Relaxed surfaces of YB12 (Fm-3m)

Miller indices refer to the conventional cell with roughly a = 7.5 Å. A slab's termination, or an adsorbate's site, needn't be the most stable one. Unless it was free, the lattice is the bulk crystal's, which may come from another functional.

A (110) slab (96 B and 8 Y atoms), relaxed in r2SCAN:
104
Lattice="5.2966 0 0 0 14.981 0 0 0 25.8932" pbc="T T F"
B 0.147 3.779 7.708
Y 5.29 7.491 7.735
B 0.147 11.202 7.708
B 2.787 7.491 8.452
B 0.799 2.551 8.588
B 4.351 2.884 8.633
B 0.827 4.987 8.631
B 0.827 9.994 8.631
B 4.351 12.097 8.633
B 0.799 12.43 8.588
B 4.367 4.714 8.655
B 4.367 10.267 8.655
B 2.892 0 8.858
B 1.737 1.322 9.254
B 3.527 1.496 9.278
B 3.517 6.109 9.316
B 1.76 6.229 9.3
B 1.76 8.752 9.3
B 3.517 8.872 9.316
B 3.527 13.485 9.278
B 1.737 13.659 9.254
B 0.126 3.781 9.643
B 0.126 11.2 9.643
B 4.373 0 9.901
B 0.817 0 9.995
B 4.396 7.491 10.121
B 0.832 7.491 10.166
Y 2.627 3.808 10.398
Y 2.627 11.173 10.398
B 1.682 1.147 11.138
B 3.532 1.248 11.113
B 3.532 13.733 11.113
B 1.682 13.834 11.138
B 3.554 6.245 11.159
B 1.734 6.279 11.17
B 1.734 8.702 11.17
B 3.554 8.736 11.159
B 0.059 3.752 11.301
B 0.059 11.229 11.301
B 2.692 0 12.02
B 4.391 2.44 12.033
B 4.391 12.541 12.033
B 0.89 2.385 12.058
B 0.907 5.091 12.09
B 4.4 5.065 12.066
B 2.659 7.491 12.096
B 0.907 9.89 12.09
B 4.4 9.916 12.066
B 0.89 12.596 12.058
B 1.764 3.738 12.934
Y 0.007 7.491 12.876
B 1.764 11.243 12.934
Y 5.29 0 13.017
B 3.533 3.752 12.959
B 3.533 11.229 12.959
B 2.638 0 13.798
B 0.896 2.426 13.827
B 4.39 2.4 13.803
B 4.407 5.106 13.835
B 4.407 9.875 13.835
B 0.896 12.555 13.827
B 4.39 12.581 13.803
B 0.905 5.05 13.86
B 2.605 7.491 13.873
B 0.905 9.931 13.86
B 5.237 3.739 14.592
B 5.237 11.242 14.592
B 1.743 1.246 14.734
B 3.563 1.212 14.723
B 1.743 13.735 14.734
B 3.563 13.769 14.723
B 1.765 6.242 14.78
B 3.615 6.343 14.755
B 3.615 8.638 14.755
B 1.765 8.739 14.78
Y 2.67 3.683 15.495
Y 2.67 11.298 15.495
B 4.465 0 15.727
B 0.901 0 15.772
B 4.479 7.491 15.898
B 0.923 7.491 15.992
B 5.17 3.709 16.25
B 5.17 11.272 16.25
B 3.537 1.261 16.593
B 1.779 1.381 16.578
B 1.77 5.994 16.615
B 3.56 6.168 16.64
B 3.56 8.813 16.64
B 1.77 8.987 16.615
B 1.779 13.6 16.578
B 3.537 13.72 16.593
B 2.404 7.491 17.035
B 0.93 2.776 17.238
B 0.93 12.205 17.238
B 4.47 2.504 17.262
B 0.945 4.607 17.261
B 4.497 4.94 17.305
B 4.497 10.041 17.305
B 0.945 10.374 17.261
B 4.47 12.477 17.262
B 2.509 0 17.441
Y 0.007 0 18.159
B 5.149 3.711 18.186
B 5.149 11.27 18.186

A (110) slab (48 B and 4 Y atoms), relaxed in r2SCAN with the first 18 atoms held:
52
Lattice="5.2966 0 0 0 7.4905 0 0 0 25.0338" pbc="T T F"
B 1.754 1.265 11.193
B 3.543 1.265 11.193
B 0 3.745 11.228
B 1.754 6.226 11.193
B 3.543 6.226 11.193
B 0.859 0 12.087
B 4.437 0 12.087
Y 2.648 3.745 12.087
B 0 3.745 12.947
B 1.754 1.265 12.982
B 3.543 1.265 12.982
B 1.754 6.226 12.982
B 3.543 6.226 12.982
B 0.894 2.48 13.841
B 4.402 2.48 13.841
B 0.894 5.01 13.841
B 4.402 5.01 13.841
B 2.648 0 13.876
B 1.71 0.887 7.749
B 1.71 6.603 7.749
B 3.257 1.448 7.892
B 3.257 6.042 7.892
B 0.344 3.745 8.05
B 4.35 2.584 8.419
B 4.35 4.906 8.419
B 0.885 2.25 8.494
B 0.885 5.24 8.494
B 2.873 0 8.703
B 1.707 3.745 9.196
B 3.424 3.745 9.342
Y 5.249 0 9.466
B 0.859 2.47 10.319
B 4.359 2.514 10.314
B 0.859 5.021 10.319
B 4.359 4.976 10.314
B 2.698 0 10.371
Y 0.03 0 14.606
B 1.871 3.745 14.699
B 3.595 3.745 14.822
B 2.425 0 15.628
B 4.492 2.373 15.604
B 4.492 5.118 15.604
B 0.975 2.674 15.739
B 0.975 4.817 15.739
B 3.578 1.1 16.463
B 5.074 3.745 16.493
B 3.578 6.391 16.463
B 1.916 1.405 16.564
B 1.916 6.086 16.564
B 1.068 0 17.006
B 4.738 0 17.099
Y 2.754 3.745 17.325

A (100) slab (72 B and 6 Y atoms), relaxed in r2SCAN with the first 26 atoms held:
78
Lattice="7.4905 0 0 0 7.4905 0 0 0 25.2708" pbc="T T F"
B 1.265 0 11.395
B 6.226 0 11.395
B 0 1.265 11.395
B 3.745 2.48 11.395
B 2.48 3.745 11.395
B 5.01 3.745 11.395
B 3.745 5.01 11.395
B 0 6.226 11.395
B 2.48 0 12.611
B 5.01 0 12.611
B 3.745 1.265 12.611
B 0 2.48 12.611
B 1.265 3.745 12.611
B 6.226 3.745 12.611
B 0 5.01 12.611
B 3.745 6.226 12.611
Y 0 0 13.876
B 2.48 1.265 13.876
B 5.01 1.265 13.876
B 1.265 2.48 13.876
B 6.226 2.48 13.876
Y 3.745 3.745 13.876
B 1.265 5.01 13.876
B 6.226 5.01 13.876
B 2.48 6.226 13.876
B 5.01 6.226 13.876
B 2.902 0 7.81
B 4.588 0 7.81
B 3.745 1.4 7.84
B 0.841 3.745 7.82
B 6.65 3.745 7.82
B 3.745 6.091 7.84
B 0 2.346 7.855
B 0 5.145 7.855
B 0 0.958 8.698
B 3.745 2.788 8.693
B 3.745 4.703 8.693
B 0 6.533 8.698
B 1.457 0 8.847
B 6.033 0 8.847
B 2.29 3.745 8.854
B 5.2 3.745 8.854
B 1.259 1.257 10.101
B 6.232 1.257 10.101
B 2.495 2.483 10.102
B 4.996 2.483 10.102
B 2.495 5.008 10.102
B 4.996 5.008 10.102
B 1.259 6.234 10.101
B 6.232 6.234 10.101
Y 3.745 0 10.316
Y 0 3.745 10.324
B 2.442 0 15.135
B 5.049 0 15.135
B 3.745 1.212 15.122
B 1.245 3.745 15.14
B 6.245 3.745 15.14
B 3.745 6.279 15.122
B 0 2.469 15.155
B 0 5.021 15.155
B 3.745 2.436 16.253
B 2.483 3.745 16.287
B 5.008 3.745 16.287
B 3.745 5.055 16.253
B 1.357 0 16.537
B 6.134 0 16.537
B 0 1.386 16.553
B 0 6.105 16.553
B 1.527 1.512 17.351
B 5.964 1.512 17.351
B 1.527 5.978 17.351
B 5.964 5.978 17.351
Y 3.745 0 17.492
Y 0 3.745 17.521
B 2.746 2.656 17.636
B 4.744 2.656 17.636
B 2.746 4.835 17.636
B 4.744 4.835 17.636

A (311) slab (60 B and 5 Y atoms), relaxed in r2SCAN with the first 21 atoms held:
65
Lattice="5.2966 0 0 -2.6483 8.7834 0 0 0 25.8595" pbc="T T F"
Y 0 0 11.038
B 2.648 0.777 11.404
B 1.754 3.744 11.404
B 3.543 3.744 11.404
B -0.894 6.658 11.434
B 0.894 6.658 11.434
B 0.859 2.395 12.167
B 4.437 2.395 12.167
B 1.754 1.047 12.93
B 3.543 1.047 12.93
B 2.648 4.014 12.93
B -1.754 6.917 12.9
B 1.754 6.917 12.9
Y 0 4.791 13.296
B 1.754 2.665 13.693
B 3.543 2.665 13.693
B 2.648 5.568 13.663
B -1.754 8.535 13.663
B 1.754 8.535 13.663
B -0.859 7.186 14.425
B 0.859 7.186 14.425
B 3.673 1.847 7.846
B 2.05 1.502 8.041
B 4.367 0.21 8.275
B 0.748 0.355 8.449
B -0.362 3.077 8.37
B 1.002 5.904 8.51
B -0.518 6.434 8.594
Y 2.574 3.999 8.797
B 0.774 7.636 8.886
B 0.899 2.095 9.131
B -0.178 4.722 9.059
B -0.972 7.887 9.192
B 4.536 1.7 9.311
B -1.768 6.377 9.884
B 1.832 6.415 9.928
B 1.813 2.179 10.64
B 0.88 5.032 10.581
B 3.603 2.066 10.696
B -0.919 5.03 10.678
B 0.028 8.018 10.661
B 5.269 0.024 15.173
B 0.89 2.871 15.197
B -0.892 2.958 15.155
B 1.712 5.8 15.168
B 3.481 5.903 15.234
Y 2.635 0.803 15.467
B -0.052 1.548 15.924
B 0.833 4.525 15.942
B -0.973 4.579 15.923
B 1.849 7.377 15.945
B -1.694 7.568 15.935
B 1.801 3.177 16.689
B 3.49 3.23 16.711
B 4.185 1.691 17.388
B 0.999 7.585 17.427
B -0.737 7.909 17.405
B -0.141 4.777 17.499
B 0.649 1.939 17.71
Y 2.569 5.607 17.755
B -0.094 6.417 17.858
B 3.236 0.302 17.989
B -0.575 3.135 18.05
B 0.963 3.609 18.147
B 1.681 0.726 18.159

A (111) slab (36 B and 3 Y atoms), relaxed in r2SCAN with the first 13 atoms held:
39
Lattice="5.2966 0 0 -2.6483 4.587 0 0 0 26.8133" pbc="T T F"
B -0.859 1.529 11.975
B 0.859 1.529 11.975
B -1.754 3.078 11.975
B 1.754 3.078 11.975
B -0.894 4.567 11.975
B 0.894 4.567 11.975
B 1.754 1.013 13.435
B 3.543 1.013 13.435
B 2.648 2.562 13.435
Y 0 3.058 14.137
B 0.894 0.516 14.839
B 4.402 0.516 14.839
B 2.648 3.554 14.839
B 1.728 0 7.628
B 3.569 0 7.628
B -0.864 1.496 7.628
B 0.864 1.496 7.628
B -1.785 3.091 7.628
B 1.785 3.091 7.628
B -0.882 2.549 9.117
B 0.882 2.549 9.117
B 0 4.076 9.117
Y 0 0 9.835
B 2.648 0.5 10.516
B 1.758 2.043 10.516
B 3.539 2.043 10.516
B 1.786 0.007 16.306
B 3.51 0.007 16.306
B 0.9 1.543 16.306
B 4.397 1.543 16.306
B 1.761 3.036 16.306
B 3.535 3.036 16.306
B 0 1.006 17.755
B -1.777 4.084 17.755
B 1.777 4.084 17.755
Y 2.648 1.529 18.495
B 0 2.137 18.966
B -0.798 3.519 18.966
B 0.798 3.519 18.966

A (331) slab (72 B and 6 Y atoms), relaxed in r2SCAN:
78
Lattice="5.2966 0 0 2.6483 11.5437 0 0 0 25.6561" pbc="T T F"
B 2.439 0.582 7.765
B 4.904 4.383 7.964
B 6.254 5.239 8.233
B 1.909 2.056 8.277
B 3.606 1.601 8.455
B 4.808 5.92 8.452
B 0.998 3.457 8.6
Y 5.275 8.551 8.611
B 4.376 3.085 8.802
B 4.45 11.139 8.946
B 6.201 11.431 8.894
B 3.693 4.739 9.222
B 2.026 4.729 9.336
B 2.54 8.73 9.328
B 2.476 1.018 9.618
B 6.18 6.191 9.806
B 3.515 10.109 9.887
B 7.049 10.226 9.86
B 4.396 6.353 10.012
Y 5.316 1.147 10.372
B 7.024 7.62 10.417
B 4.519 3.691 10.494
B 0.996 3.873 10.517
B 3.493 7.71 10.507
B 6.158 9.091 11.005
B 5.237 5.221 11.075
B 4.438 9.108 11.057
B 2.577 1.424 11.215
B 3.588 2.826 11.653
B 1.792 2.92 11.683
B 3.548 10.515 11.715
B 7.035 10.534 11.674
Y 2.674 5.483 12.007
B 1.745 0.332 12.319
B 3.542 0.35 12.264
B 3.547 8.107 12.285
B 7.034 8.08 12.25
B 0.878 1.834 12.808
B 4.418 1.811 12.848
B 5.313 5.657 12.776
B 2.632 9.532 12.88
B 3.551 3.314 13.337
B 1.754 3.295 13.393
B 4.398 7.082 13.371
B 6.208 7.109 13.406
Y 5.271 9.706 13.649
B 4.397 4.674 13.941
B 3.504 0.725 13.973
B 1.709 0.819 14.003
B 6.206 4.655 13.982
B 2.72 2.221 14.441
B 3.507 6.081 14.599
B 2.708 9.968 14.581
B 1.787 6.098 14.652
B 4.452 7.479 15.149
B 6.949 11.316 15.139
B 6.217 7.569 15.239
B 3.426 11.498 15.163
Y 5.278 2.498 15.284
B 3.549 8.836 15.644
B 6.192 4.963 15.796
B 4.43 5.08 15.769
B 7.062 8.998 15.85
B 2.821 2.627 16.038
B 5.405 6.459 16.328
B 5.918 10.46 16.32
B 4.252 10.45 16.434
B 3.495 4.05 16.71
B 1.744 3.758 16.762
B 0.921 0.561 16.855
Y 2.67 6.638 17.045
B 4.299 0.188 17.056
B 1.691 2.045 17.201
B 3.137 9.27 17.204
B 3.387 1.589 17.38
B 6.988 9.95 17.423
B 3.041 10.806 17.692
B 2.857 3.064 17.891

A (210) slab (84 B and 7 Y atoms), relaxed in r2SCAN with the first 36 atoms held:
91
Lattice="7.4905 0 0 -3.7453 8.3746 0 0 0 27.0688" pbc="T T F"
B 2.48 2.806 11.588
B 5.01 2.806 11.588
B -1.265 5.59 11.566
B 1.265 5.59 11.566
B 0 8.352 11.588
B -1.265 3.893 12.131
B 1.265 3.893 12.131
B 0 6.722 12.131
B 2.48 1.109 12.153
B 5.01 1.109 12.153
B 3.745 2.241 12.719
Y 3.745 5.025 12.697
B 3.745 7.809 12.675
B 1.265 0.566 13.24
B 6.226 0.566 13.24
B 0 3.328 13.263
B -1.265 6.156 13.263
B 1.265 6.156 13.263
B 0 1.697 13.806
B -1.265 4.459 13.828
B 1.265 4.459 13.828
B -2.48 7.243 13.806
B 2.48 7.243 13.806
B 3.745 2.784 14.35
Y 3.745 0 14.372
B 0 5.59 14.394
B 1.265 1.131 14.938
B 6.226 1.131 14.938
B 2.48 3.916 14.915
B 5.01 3.916 14.915
B 3.745 6.678 14.938
B 2.48 2.218 15.481
B 5.01 2.218 15.481
B 3.745 5.047 15.481
B -2.48 7.809 15.503
B 2.48 7.809 15.503
Y 3.745 3.246 7.778
B 3.745 5.794 7.998
B -0.933 4.501 8.322
B 0.933 4.501 8.322
B -2.906 7.181 8.305
B 2.906 7.181 8.305
B 0 1.893 8.415
B 1.352 2.847 8.732
B 6.139 2.847 8.732
B -2.241 5.535 8.71
B 2.241 5.535 8.71
B 0 0.181 8.771
B 3.745 1.087 9.325
Y 0 6.741 9.357
B 0 3.682 9.493
B 2.541 2.25 9.83
B 4.949 2.25 9.83
B 3.745 4.988 9.783
B -2.473 7.864 9.922
B 2.473 7.864 9.922
B 2.499 0.556 10.433
B 4.992 0.556 10.433
B 3.745 3.39 10.433
B -2.467 6.147 10.461
B 2.467 6.147 10.461
B 0 4.411 11.033
B 3.745 7.262 11.044
Y 0 1.646 11.05
B 0 0.631 16.008
Y 0 3.357 15.991
B 0 6.222 16.003
B 3.745 1.577 16.541
B 2.396 4.453 16.589
B 5.095 4.453 16.589
B -1.328 7.215 16.663
B 1.328 7.215 16.663
B -1.146 5.48 17.14
B 1.146 5.48 17.14
B 3.745 0.034 17.261
B 2.723 2.726 17.307
B 4.768 2.726 17.307
B 0 1.406 17.532
B 3.745 4.122 17.527
Y 3.745 6.661 17.719
B 1.438 2.168 18.255
B 6.053 2.168 18.255
B -1.53 7.927 18.375
B 1.53 7.927 18.375
B 0 4.777 18.452
B 0 2.976 18.647
B 0.898 0.588 18.723
B 6.593 0.588 18.723
B -0.837 6.228 18.751
B 0.837 6.228 18.751
B 0 7.634 18.885

A (211) slab (84 B and 7 Y atoms), relaxed in r2SCAN with the first 36 atoms held:
91
Lattice="5.2966 0 0 0 12.9739 0 0 0 26.003" pbc="T T F"
B 0.859 2.162 11.224
B 4.437 2.162 11.224
B 0.894 6.487 11.245
B 4.402 6.487 11.245
Y 2.648 8.649 11.224
B 0.894 10.812 11.204
B 4.402 10.812 11.204
B 1.754 0.702 11.741
B 3.543 0.702 11.741
B 0 9.351 11.721
B 0.894 12.272 12.237
B 4.402 12.272 12.237
B 2.648 3.623 12.257
B 1.754 6.487 12.733
B 3.543 6.487 12.733
B 1.754 2.162 12.774
B 3.543 2.162 12.774
Y 0 4.325 12.753
B 1.789 10.812 12.753
B 3.508 10.812 12.753
B 2.648 5.026 13.25
B 0.894 9.351 13.27
B 4.402 9.351 13.27
B 1.754 7.948 13.766
B 3.543 7.948 13.766
B 0 12.272 13.786
Y 2.648 0 14.282
B 0.894 2.162 14.262
B 4.402 2.162 14.262
B 0.859 6.487 14.282
B 4.437 6.487 14.282
B 0.894 10.812 14.303
B 4.402 10.812 14.303
B 0 0.702 14.779
B 1.754 5.026 14.799
B 3.543 5.026 14.799
B 0.19 10.863 7.825
B 5.175 3.634 7.87
B 1.719 11.268 8.057
Y 2.548 4.283 8.208
B 0.981 6.461 8.165
B 3.854 10.99 8.196
B 4.462 2.306 8.364
B 0.765 2.386 8.362
B 4.715 6.845 8.358
B 1.348 9.556 8.434
B 5.185 5.167 8.571
B 0.607 8.024 8.825
B 3.087 9.509 8.828
B 4.124 8.102 9.233
B 2.695 12.148 9.158
Y 5.295 12.966 9.596
B 1.768 2.129 9.674
B 3.515 2.094 9.697
B 1.785 6.527 9.694
B 3.49 6.466 9.652
B 1.837 10.755 9.795
B 3.536 10.83 9.844
B 2.632 0.643 10.146
B 4.35 5.027 10.191
B 0.848 5.051 10.171
B 1.74 3.63 10.671
B 3.511 3.61 10.688
B 5.291 7.981 10.699
B 0.923 3.633 15.273
B 4.416 3.619 15.314
B 2.662 7.967 15.293
B 1.763 10.79 15.701
B 3.483 2.166 15.813
B 1.796 6.48 15.813
B 3.548 6.538 15.837
B 3.54 10.858 15.842
B 1.776 2.214 15.863
Y 0.052 8.68 15.854
B 1.056 0.58 16.229
B 2.61 9.366 16.239
B 4.587 0.744 16.617
B 2.038 12.2 16.702
B 0.149 3.546 16.88
B 3.683 12.287 17.028
B 0.539 1.844 17.132
B 4.59 6.306 17.102
B 4.301 2.305 17.328
Y 2.784 4.394 17.285
B 0.97 6.501 17.424
B 1.068 10.803 17.363
B 4.695 10.915 17.436
B 0.219 5.052 17.59
B 3.429 9.992 17.69
B 1.909 9.405 17.943
B 1.494 7.89 18.034
